Relaxed point defects in Y8Si11 (Imm2)

Each is one defect in a periodic cell, named by the atoms that it adds and removes. Nearby atoms may have rearranged, and its site needn't be the most stable one. Unless it was free, the lattice is the bulk crystal's, which may come from another functional.

One interstitial Si atom (Si45Y32), relaxed in r2SCAN with the lattice free:
77
Lattice="-12.6571 -7.7076 0 16.8767 -0.001 0 18.9866 -3.8553 12.0446" pbc="T T T"
Y -4.29 -3.88 0.037
Y 0.044 -3.892 0
Y 4.176 -0.019 0
Y 8.51 -0.031 0.037
Y 0.004 -7.727 0.092
Y 4.259 -3.886 0.072
Y 8.436 -3.892 0.092
Y 16.838 -0.027 0.072
Si 10.548 -1.956 1.226
Si 6.321 -5.923 1.271
Si 2.118 -5.697 1.271
Si -6.333 -6.378 1.438
Si -2.104 -5.24 1.439
Si 14.776 -2.417 1.399
Si 6.321 -1.495 1.399
Si 6.339 -8.198 2.082
Si 2.101 -3.422 2.083
Si 2.098 -7.846 2.214
Si -2.127 -7.548 2.217
Si 10.567 -4.072 2.217
Si 6.341 -3.774 2.214
Y 0.042 -5.803 3.415
Y 4.22 -5.81 3.394
Y 8.398 -5.817 3.415
Y 12.658 -5.81 3.445
Y 8.487 -1.967 3.411
Y 12.609 -1.945 3.411
Y 4.257 -1.974 3.478
Y 16.84 -1.938 3.478
Si 10.561 -7.736 4.346
Si 14.755 -3.885 4.346
Si -2.089 -7.728 4.546
Si 2.093 -7.73 4.544
Si 6.313 -7.736 4.468
Si 6.346 -3.889 4.544
Si 10.528 -3.892 4.546
Si 19.003 -3.885 4.468
Si 10.542 -5.851 5.928
Si 14.774 -5.769 5.928
Si 14.755 -1.994 5.931
Si 18.987 -1.957 5.926
Si 23.218 -1.919 5.931
Si 6.325 -5.828 5.976
Si 18.991 -5.792 5.976
Si 10.548 -1.956 5.997
Y 4.215 -7.744 6.607
Y 8.45 -7.741 6.587
Y 12.648 -7.731 6.596
Y 16.88 -7.731 6.628
Y 8.436 -3.89 6.628
Y 12.668 -3.89 6.596
Y 16.866 -3.88 6.587
Y 21.101 -3.877 6.607
Y 6.33 -9.664 8.903
Y 10.547 -9.678 8.925
Y 14.768 -9.665 8.943
Y 18.989 -9.651 8.925
Y 10.546 -5.807 8.919
Y 14.77 -5.814 8.919
Y 18.993 -5.812 8.941
Y 23.2 -5.81 8.941
Si 12.647 -7.761 9.562
Si 8.443 -7.725 9.555
Si 16.874 -7.735 9.607
Si 21.106 -7.696 9.598
Si 16.873 -3.896 9.555
Si 21.087 -3.926 9.598
Si 25.319 -3.886 9.607
Si 29.546 -3.861 9.562
Si 8.419 -9.664 10.985
Si 21.117 -9.665 10.985
Si 29.535 -5.811 10.962
Si 12.642 -9.681 11.087
Si 16.894 -9.648 11.087
Si 16.855 -5.807 11.063
Si 25.338 -5.815 11.063
Si 21.096 -5.811 11.182
